Relaxed structures: Pbcn CaNb2O6(100) on Pbcm CaNb2O4(010)

1 cell of CaNb2O6(100) on 1 of CaNb2O4(010), with [001] along [100]; the film is strained by +1.6% and −3.0% in the plane and +1.3% along its normal. The learned potential PET-MAD placed the film on the substrate, for up to three pairs of terminations. DFT then relaxed up to 6 Å on each side of the interface, with the rest of the substrate held and the rest of the film rigid, and the same atoms of each slab alone.

The interface (14 Ca, 28 Nb and 68 O atoms), relaxed in r2SCAN+rVV10:
110
Lattice="5.0485 0 0 0 5.8308 0 0 0 60.48" pbc="T T F"
Ca 0.886 4.374 7.401
O 2.581 4.37 8.746
O 0.046 0.006 8.762
O 2.55 1.453 8.83
O 0.048 2.904 8.761
Nb 4.227 1.455 10.05
Nb 4.24 4.37 10.042
Nb 1.738 0.007 10.081
Nb 1.739 2.902 10.08
O 2.591 1.455 11.372
O 0.025 2.923 11.392
O 2.572 4.371 11.35
O 0.023 5.822 11.393
Ca 0.966 1.458 12.979
Ca 4.082 4.373 13.065
O 5.01 0.027 14.658
O 2.457 1.458 14.726
O 5.01 2.888 14.658
O 2.487 4.373 14.683
Nb 0.804 4.373 15.947
Nb 3.311 0 15.992
Nb 0.804 1.458 16.036
Nb 3.311 2.915 15.992
O 2.487 1.458 17.301
O 5.01 2.942 17.325
O 2.457 4.373 17.258
O 5.01 5.804 17.325
Ca 4.082 1.458 18.919
Ca 0.966 4.373 19.005
O 0.039 0.027 20.598
O 0.039 2.888 20.598
O 2.561 4.373 20.623
O 2.592 1.458 20.665
Nb 1.738 0 21.932
Nb 1.738 2.915 21.932
Nb 4.245 4.373 21.887
Nb 4.245 1.458 21.976
O 2.561 1.458 23.24
O 2.592 4.373 23.198
O 0.039 2.942 23.265
O 0.039 5.804 23.265
Ca 0.966 1.458 24.859
Ca 4.082 4.373 24.944
O 5.006 0.023 26.517
O 5.004 2.889 26.525
O 2.479 4.37 26.549
O 2.447 1.465 26.592
Nb 3.303 0.004 27.842
Nb 0.795 4.373 27.824
Nb 0.789 1.453 27.899
Nb 3.31 2.915 27.859
O 2.472 4.393 29.118
O 4.994 5.795 29.146
O 2.471 1.479 29.182
O 4.99 2.905 29.188
Ca 3.944 1.047 30.841
Ca 1.33 3.648 30.872
O 3.156 2.931 32.122
O 0.632 1.798 32.156
O 0.098 4.907 32.315
O 2.629 5.66 32.306
Nb 1.172 0.552 33.317
Nb 3.683 4.163 33.304
O 4.581 0.223 34.495
O 2.05 4.5 34.481
O 2.062 1.589 34.687
O 4.583 3.14 34.68
Nb 3.693 1.258 35.877
Nb 1.167 3.469 35.88
O 0.129 1.964 36.854
O 2.654 2.771 36.857
O 3.136 0.033 37.046
O 0.613 4.701 37.043
Ca 1.383 0.74 38.382
Ca 3.911 3.998 38.383
O 4.681 0.037 39.716
O 2.158 4.704 39.724
O 2.638 1.963 39.91
O 0.116 2.773 39.907
Nb 4.123 1.259 40.892
Nb 1.6 3.476 40.891
O 0.706 1.596 42.078
O 3.234 3.138 42.081
O 3.231 0.22 42.265
O 0.709 4.512 42.27
Nb 1.6 0.562 43.457
Nb 4.126 4.173 43.458
O 2.64 4.88 44.44
O 0.118 5.689 44.441
O 2.157 1.785 44.63
O 4.685 2.952 44.633
Ca 3.909 1.081 45.967
Ca 1.39 3.657 45.97
O 0.612 1.791 47.306
O 3.139 2.945 47.31
O 0.126 4.885 47.489
O 2.65 5.683 47.487
Nb 1.164 0.554 48.476
Nb 3.695 4.18 48.469
O 2.065 4.499 49.642
O 4.579 0.212 49.691
O 4.579 3.118 49.828
O 2.046 1.54 49.892
Nb 1.173 3.412 50.974
Nb 3.7 1.206 51.125
O 2.644 2.744 51.985
O 0.047 2.054 52.092
O 0.716 4.661 52.163
O 3.211 0.002 52.335
Ca 3.98 3.954 53.111

The strained slab of Pbcn CaNb2O6(100) alone (6 Ca, 12 Nb and 36 O atoms), relaxed in r2SCAN+rVV10:
54
Lattice="5.0485 0 0 0 5.8308 0 0 0 35.84" pbc="T T F"
Ca 4.011 2.103 7.005
O 3.223 0.227 7.758
O 0.741 1.384 7.945
O 0.068 3.998 7.994
O 2.66 3.322 8.092
Nb 3.723 4.854 8.966
Nb 1.202 2.644 9.123
O 2.082 4.51 10.207
O 4.61 2.938 10.263
O 4.611 0.012 10.4
O 2.099 1.561 10.453
Nb 3.724 1.878 11.626
Nb 1.19 5.5 11.615
O 2.681 0.369 12.6
O 0.159 1.175 12.603
O 3.166 3.106 12.788
O 0.64 4.269 12.792
Ca 1.415 2.403 14.128
Ca 3.936 4.975 14.128
O 4.711 3.109 15.47
O 2.185 4.272 15.461
O 0.142 0.368 15.655
O 2.669 1.178 15.653
Nb 4.153 1.881 16.637
Nb 1.627 5.494 16.638
O 3.259 0.001 17.824
O 0.738 1.542 17.827
O 3.261 2.917 18.016
O 0.735 4.456 18.011
Nb 1.63 2.578 19.204
Nb 4.152 4.798 19.202
O 0.144 3.284 20.185
O 2.67 4.093 20.186
O 4.71 0.19 20.376
O 2.189 1.357 20.379
Ca 3.943 2.061 21.715
Ca 1.414 5.317 21.712
O 3.165 0.196 23.052
O 0.643 1.35 23.055
O 2.678 3.289 23.234
O 0.154 4.088 23.233
Nb 1.199 2.584 24.215
Nb 3.716 4.789 24.221
O 4.618 2.904 25.387
O 2.083 4.447 25.437
O 2.083 1.523 25.574
O 4.599 5.776 25.638
Nb 3.725 1.817 26.719
Nb 1.204 5.442 26.871
O 0.148 1.149 27.73
O 2.6 0.459 27.837
O 3.268 3.066 27.908
O 0.715 4.237 28.081
Ca 1.484 2.358 28.856

The interface (14 Ca, 28 Nb and 68 O atoms), relaxed in r2SCAN+rVV10:
110
Lattice="5.0485 0 0 0 5.8308 0 0 0 60.48" pbc="T T F"
Ca 4.236 1.464 7.338
O 2.597 1.456 8.844
O 2.575 4.369 8.842
O 0.015 0.055 8.851
O 0.018 2.857 8.854
Nb 1.731 2.927 10.102
Nb 4.239 4.371 10.068
Nb 1.731 5.815 10.101
Nb 4.232 1.456 10.225
O 2.532 1.456 11.428
O 2.583 4.372 11.375
O 0.043 2.955 11.469
O 0.044 5.791 11.468
Ca 0.966 1.458 13.045
Ca 4.082 4.373 13.131
O 5.01 0.027 14.724
O 5.01 2.888 14.724
O 2.487 4.373 14.749
O 2.457 1.458 14.792
Nb 0.804 4.373 16.013
Nb 3.311 0 16.058
Nb 0.804 1.458 16.102
Nb 3.311 2.915 16.058
O 2.457 4.373 17.324
O 2.487 1.458 17.367
O 5.01 2.942 17.391
O 5.01 5.804 17.391
Ca 4.082 1.458 18.985
Ca 0.966 4.373 19.071
O 0.039 0.027 20.664
O 2.592 1.458 20.732
O 0.039 2.888 20.664
O 2.561 4.373 20.689
Nb 1.738 0 21.998
Nb 4.245 1.458 22.042
Nb 1.738 2.915 21.998
Nb 4.245 4.373 21.953
O 2.561 1.458 23.306
O 0.039 2.942 23.331
O 2.592 4.373 23.264
O 0.039 5.804 23.331
Ca 0.966 1.458 24.925
Ca 4.082 4.373 25.011
O 5.006 0.017 26.591
O 5.007 2.885 26.579
O 2.479 4.368 26.618
O 2.447 1.438 26.659
Nb 3.303 2.901 27.905
Nb 0.797 4.363 27.893
Nb 3.312 5.82 27.929
Nb 0.789 1.452 27.962
O 4.989 0 29.242
O 4.993 2.94 29.194
O 2.474 4.34 29.198
O 2.473 1.422 29.264
Ca 3.9 2.062 30.933
Ca 1.401 5.312 30.913
O 3.171 0.206 32.211
O 0.648 1.344 32.199
O 2.645 3.312 32.379
O 0.123 4.073 32.377
Nb 1.181 2.58 33.375
Nb 3.709 4.796 33.378
O 4.594 2.912 34.552
O 2.071 4.464 34.557
O 2.077 1.55 34.748
O 4.602 5.83 34.752
Nb 3.709 1.879 35.944
Nb 1.184 5.498 35.944
O 2.67 0.372 36.92
O 0.147 1.178 36.923
O 3.154 3.109 37.108
O 0.629 4.271 37.112
Ca 1.403 2.406 38.449
Ca 3.924 4.978 38.448
O 4.699 3.112 39.79
O 2.174 4.275 39.782
O 0.131 0.371 39.975
O 2.657 1.181 39.973
Nb 4.141 1.883 40.957
Nb 1.616 5.497 40.958
O 3.247 0.004 42.144
O 0.727 1.545 42.147
O 3.25 2.919 42.336
O 0.724 4.458 42.331
Nb 1.618 2.58 43.524
Nb 4.141 4.8 43.523
O 0.133 3.287 44.506
O 2.659 4.096 44.506
O 4.698 0.193 44.696
O 2.178 1.359 44.699
Ca 3.931 2.064 46.036
Ca 1.402 5.319 46.033
O 3.153 0.199 47.372
O 0.632 1.353 47.375
O 2.667 3.292 47.554
O 0.143 4.09 47.553
Nb 1.187 2.587 48.535
Nb 3.705 4.792 48.541
O 4.606 2.907 49.708
O 2.071 4.45 49.757
O 2.071 1.526 49.894
O 4.588 5.779 49.958
Nb 3.714 1.82 51.039
Nb 1.193 5.445 51.191
O 0.136 1.152 52.051
O 2.588 0.461 52.158
O 3.257 3.068 52.229
O 0.704 4.24 52.401
Ca 1.472 2.361 53.177
